Relaxed crystal structures

Tl2O3 (R-3), relaxed in r2SCAN:
{"group": "R-3", "cell": {"a": 9.521, "c": 11.473}, "sites": [["Tl", "18f", 0.0404, 0.2662, 0.2116], ["Tl", "3a", 0, 0, 0], ["Tl", "3b", 0, 0, 0.5], ["O", "18f", 0.0245, 0.2179, 0.4028], ["O", "18f", 0.0256, 0.1881, 0.8706]]}

Cd3P2 (R-3), relaxed in r2SCAN:
{"group": "R-3", "cell": {"a": 11.197, "c": 13.199}, "sites": [["P", "18f", 0.0271, 0.2573, 0.2215], ["P", "3a", 0, 0, 0], ["P", "3b", 0, 0, 0.5], ["Cd", "18f", 0.025, 0.2269, 0.4129], ["Cd", "18f", 0.0236, 0.181, 0.8626]]}

Zn3As2 (R-3), relaxed in r2SCAN:
{"group": "R-3", "cell": {"a": 10.551, "c": 12.588}, "sites": [["As", "18f", 0.0146, 0.2483, 0.2364], ["As", "3a", 0, 0, 0], ["As", "3b", 0, 0, 0.5], ["Zn", "18f", 0.0379, 0.2425, 0.4297], ["Zn", "18f", 0.017, 0.1734, 0.8555]]}

Tl7InO12 (R-3), relaxed in r2SCAN:
{"group": "R-3", "cell": {"a": 9.487, "c": 11.332}, "sites": [["Tl", "18f", 0.0392, 0.2644, 0.2097], ["In", "3a", 0, 0, 0], ["Tl", "3b", 0, 0, 0.5], ["O", "18f", 0.0253, 0.2194, 0.4031], ["O", "18f", 0.0268, 0.186, 0.8771]]}

Mg3Bi2 (R-3), relaxed in r2SCAN:
{"group": "R-3", "cell": {"a": 12.185, "c": 14.753}, "sites": [["Bi", "18f", 0.0245, 0.2561, 0.2259], ["Bi", "3a", 0, 0, 0], ["Bi", "3b", 0, 0, 0.5], ["Mg", "18f", 0.0348, 0.2353, 0.4211], ["Mg", "18f", 0.0208, 0.176, 0.8618]]}

Mg6Bi3Sb (R-3), relaxed in r2SCAN:
{"group": "R-3", "cell": {"a": 12.128, "c": 14.651}, "sites": [["Bi", "18f", 0.0242, 0.2561, 0.2256], ["Sb", "3a", 0, 0, 0], ["Sb", "3b", 0, 0, 0.5], ["Mg", "18f", 0.0353, 0.2326, 0.4215], ["Mg", "18f", 0.0202, 0.1747, 0.8642]]}

Mg12Bi7Sb (R-3), relaxed in r2SCAN:
{"group": "R-3", "cell": {"a": 12.169, "c": 14.675}, "sites": [["Bi", "18f", 0.0236, 0.2553, 0.2249], ["Sb", "3a", 0, 0, 0], ["Bi", "3b", 0, 0, 0.5], ["Mg", "18f", 0.0359, 0.2359, 0.421], ["Mg", "18f", 0.02, 0.1746, 0.8644]]}

Mg6Bi3As (R-3), relaxed in r2SCAN:
{"group": "R-3", "cell": {"a": 11.931, "c": 14.344}, "sites": [["Bi", "18f", 0.0256, 0.2571, 0.2227], ["As", "3a", 0, 0, 0], ["As", "3b", 0, 0, 0.5], ["Mg", "18f", 0.0347, 0.2205, 0.4207], ["Mg", "18f", 0.0201, 0.1718, 0.8739]]}

Mg6Bi3As (Ia-3), relaxed in r2SCAN:
{"group": "Ia-3", "cell": {"a": 13.264}, "sites": [["Mg", "48e", 0.105, 0.1265, 0.6238], ["As", "8a", 0, 0, 0], ["Bi", "24d", 0.2653, 0, 0.25]]}

Mg6Bi3As (P-3m1), relaxed in r2SCAN:
{"group": "P-3m1", "cell": {"a": 9.138, "c": 7.24}, "sites": [["Mg", "1a", 0, 0, 0], ["Mg", "3e", 0.5, 0, 0], ["Mg", "2d", "1/3", "2/3", 0.3808], ["Mg", "6i", 0.175, 0.825, 0.6393], ["As", "2d", "1/3", "2/3", 0.7559], ["Bi", "6i", 0.1675, 0.8325, 0.2236]]}
